Relaxed structures: F-43m TiPtGe(110) on Ama2 Sr2SnS4(010)

3 cells of TiPtGe(110) on 1 of Sr2SnS4(010), with [1-1-2] along [001]; the film is strained by +0.1% and −2.8% in the plane and +1.2% along its normal. The learned potential PET-MAD placed the film on the substrate, for up to three pairs of terminations. DFT then relaxed up to 6 Å on each side of the interface, with the rest of the substrate held and the rest of the film rigid, and the same atoms of each slab alone.

The interface (33 Ge, 33 Pt, 32 S, 8 Sn, 16 Sr and 33 Ti atoms), relaxed in r2SCAN+rVV10:
155
Lattice="7.2748 0 0 0 9.9942 0 0 0 56" pbc="T T F"
Sr 0.208 0.11 6.785
S 1.167 7.399 6.831
S 5.874 2.491 6.902
Sr 3.696 7.238 8.312
S 2.452 0.713 8.501
Sn 4.101 2.502 8.478
S 2.704 4.449 8.537
S 5.862 9.205 8.945
Sn 0.107 7.332 9.004
S 5.97 5.468 9.246
Sr 0.353 2.994 9.422
S 5.095 2.353 10.686
S 1.844 7.452 10.686
Sr 3.577 9.965 11.346
Sr 3.781 4.912 11.43
S 1.905 2.499 11.998
S 4.982 7.496 12.086
Sr 0.284 7.496 13.331
S 6.074 0.548 13.7
Sn 0.196 2.499 13.67
S 6.074 4.449 13.7
S 2.436 5.546 14.193
Sn 3.834 7.496 14.223
S 2.436 9.446 14.193
Sr 3.922 2.499 14.563
S 1.344 2.499 15.808
S 5.542 7.496 15.895
Sr 7.27 0 16.529
Sr 7.27 4.997 16.529
S 5.542 2.499 17.162
S 1.344 7.496 17.249
Sr 3.922 7.496 18.494
Sn 3.834 2.499 18.834
S 2.436 0.548 18.864
S 2.436 4.449 18.864
S 6.074 5.546 19.357
Sn 0.196 7.496 19.387
S 6.074 9.446 19.357
Sr 0.284 2.499 19.727
S 4.982 2.499 20.971
S 1.905 7.496 21.059
Sr 3.675 5 21.712
Sr 3.739 9.912 21.735
S 1.834 2.275 22.396
S 4.696 7.401 23.075
Sr 0.2 7.978 23.531
Sn 7.189 2.285 23.822
S 5.792 0.4 23.903
S 5.818 4.226 23.9
S 1.99 5.538 24.025
Sr 3.784 2.355 25.122
S 2.416 9.45 25.112
Sn 3.401 7.166 25.245
S 0.992 2.152 26.139
Sr 0.318 5.013 26.122
S 6.102 7.373 26.212
Ti 2.607 9.496 27.646
Ge 4.888 1.023 27.889
Ti 4.943 6.185 27.892
Pt 2.549 6.937 27.911
Pt 4.995 3.651 28.034
Ge 0.214 7.816 28.037
Pt 0.145 0.256 28.075
Ti 7.214 2.662 28.183
Ge 2.718 4.437 28.174
Ti 1.322 6.114 30.031
Pt 6.169 6.929 30.045
Ge 3.737 7.73 30.038
Ti 6.167 9.467 30.034
Pt 3.738 0.221 30.052
Ge 1.375 1.035 30.102
Ti 3.746 2.727 30.089
Pt 1.315 3.581 30.106
Ge 6.173 4.433 30.112
Pt 0.104 0.24 32.187
Ge 4.944 1.031 32.181
Ti 0.106 2.759 32.192
Pt 4.963 3.569 32.194
Ge 2.542 4.383 32.202
Ti 4.961 6.104 32.172
Pt 2.533 6.903 32.167
Ge 0.1 7.706 32.181
Ti 2.531 9.419 32.174
Pt 3.743 0.238 34.299
Ge 1.313 1.042 34.299
Ti 3.747 2.758 34.298
Pt 1.318 3.569 34.299
Ge 6.163 4.373 34.299
Ti 1.322 6.09 34.298
Pt 6.168 6.901 34.299
Ge 3.738 7.705 34.299
Ti 6.172 9.421 34.298
Pt 0.106 0.238 36.423
Ge 4.951 1.042 36.424
Ti 0.109 2.758 36.422
Pt 4.956 3.569 36.423
Ge 2.526 4.373 36.424
Ti 4.959 6.09 36.422
Pt 2.531 6.901 36.423
Ge 0.101 7.705 36.424
Ti 2.534 9.421 36.422
Pt 3.743 0.238 38.548
Ge 1.313 1.042 38.549
Ti 3.747 2.758 38.547
Pt 1.318 3.569 38.548
Ge 6.163 4.373 38.549
Ti 1.322 6.09 38.547
Pt 6.168 6.901 38.548
Ge 3.738 7.705 38.549
Ti 6.172 9.421 38.547
Pt 0.106 0.238 40.673
Ge 4.951 1.042 40.673
Ti 0.109 2.758 40.672
Pt 4.956 3.569 40.673
Ge 2.526 4.373 40.673
Ti 4.959 6.09 40.672
Pt 2.531 6.901 40.673
Ge 0.101 7.705 40.673
Ti 2.534 9.421 40.672
Pt 3.743 0.238 42.797
Ge 1.313 1.042 42.798
Ti 3.747 2.758 42.796
Pt 1.318 3.569 42.797
Ge 6.163 4.373 42.798
Ti 1.322 6.09 42.796
Pt 6.168 6.901 42.797
Ge 3.738 7.705 42.798
Ti 6.172 9.421 42.796
Pt 0.111 0.24 44.922
Ge 4.958 1.043 44.907
Ti 0.113 2.759 44.9
Pt 4.961 3.572 44.922
Ge 2.533 4.375 44.907
Ti 4.963 6.09 44.9
Pt 2.536 6.903 44.922
Ge 0.108 7.706 44.907
Ti 2.538 9.422 44.9
Pt 3.735 0.227 47.006
Ge 1.338 1.048 47.016
Pt 1.31 3.558 47.006
Ge 6.188 4.379 47.016
Pt 6.16 6.89 47.006
Ge 3.763 7.71 47.016
Ti 3.741 2.753 47.059
Ti 1.316 6.084 47.059
Ti 6.166 9.416 47.059
Pt 0.099 0.217 49.035
Pt 4.949 3.549 49.035
Pt 2.524 6.88 49.035
Ti 0.13 2.753 49.121
Ti 4.98 6.084 49.121
Ti 2.555 9.416 49.121
Ge 4.925 1.003 49.237
Ge 2.501 4.334 49.237
Ge 0.076 7.665 49.237

The strained slab of F-43m TiPtGe(110) alone (33 Ge, 33 Pt and 33 Ti atoms), relaxed in r2SCAN+rVV10:
99
Lattice="7.2748 0 0 0 9.9942 0 0 0 34.56" pbc="T T F"
Ge 4.94 0.998 6.586
Ge 2.515 4.329 6.586
Ge 0.09 7.66 6.586
Ti 0.176 2.786 6.709
Ti 5.026 6.118 6.709
Ti 2.601 9.449 6.709
Pt 0.148 0.237 6.792
Pt 4.998 3.569 6.792
Pt 2.573 6.9 6.792
Pt 3.731 0.221 8.812
Ge 1.343 1.051 8.811
Ti 3.751 2.763 8.764
Pt 1.306 3.552 8.812
Ge 6.192 4.382 8.811
Ti 1.326 6.094 8.764
Pt 6.155 6.884 8.812
Ge 3.768 7.713 8.811
Ti 6.176 9.426 8.764
Pt 0.121 0.237 10.914
Ge 4.962 1.037 10.914
Ti 0.115 2.756 10.922
Pt 4.971 3.568 10.914
Ge 2.538 4.368 10.914
Ti 4.965 6.088 10.922
Pt 2.546 6.9 10.914
Ge 0.113 7.699 10.914
Ti 2.54 9.419 10.922
Pt 3.756 0.235 13.033
Ge 1.326 1.039 13.033
Ti 3.759 2.756 13.032
Pt 1.331 3.567 13.033
Ge 6.176 4.371 13.033
Ti 1.334 6.087 13.032
Pt 6.181 6.898 13.033
Ge 3.751 7.702 13.033
Ti 6.184 9.418 13.032
Pt 0.118 0.235 15.157
Ge 4.963 1.039 15.158
Ti 0.122 2.756 15.156
Pt 4.968 3.567 15.157
Ge 2.538 4.371 15.158
Ti 4.972 6.087 15.156
Pt 2.543 6.898 15.157
Ge 0.113 7.702 15.158
Ti 2.547 9.418 15.156
Pt 3.756 0.235 17.282
Ge 1.326 1.039 17.283
Ti 3.759 2.756 17.281
Pt 1.331 3.567 17.282
Ge 6.176 4.371 17.283
Ti 1.334 6.087 17.281
Pt 6.181 6.898 17.282
Ge 3.751 7.702 17.283
Ti 6.184 9.418 17.281
Pt 0.118 0.235 19.407
Ge 4.963 1.039 19.407
Ti 0.122 2.756 19.405
Pt 4.968 3.567 19.407
Ge 2.538 4.371 19.407
Ti 4.972 6.087 19.405
Pt 2.543 6.898 19.407
Ge 0.113 7.702 19.407
Ti 2.547 9.418 19.405
Pt 3.756 0.235 21.531
Ge 1.326 1.039 21.532
Ti 3.759 2.756 21.53
Pt 1.331 3.567 21.531
Ge 6.176 4.371 21.532
Ti 1.334 6.087 21.53
Pt 6.181 6.898 21.531
Ge 3.751 7.702 21.532
Ti 6.184 9.418 21.53
Ge 4.97 1.041 23.641
Ti 0.126 2.756 23.634
Ge 2.545 4.372 23.641
Ti 4.976 6.088 23.634
Ge 0.12 7.704 23.641
Ti 2.551 9.419 23.634
Pt 0.124 0.238 23.656
Pt 4.973 3.569 23.656
Pt 2.549 6.901 23.656
Pt 3.747 0.224 25.74
Ge 1.35 1.045 25.75
Pt 1.322 3.556 25.74
Ge 6.2 4.377 25.75
Pt 6.172 6.887 25.74
Ge 3.775 7.708 25.75
Ti 3.754 2.75 25.793
Ti 1.329 6.082 25.793
Ti 6.179 9.413 25.793
Pt 0.111 0.215 27.769
Pt 4.961 3.546 27.769
Pt 2.536 6.878 27.769
Ti 0.142 2.75 27.855
Ti 4.992 6.082 27.855
Ti 2.567 9.413 27.855
Ge 4.938 1 27.97
Ge 2.513 4.331 27.97
Ge 0.088 7.663 27.97
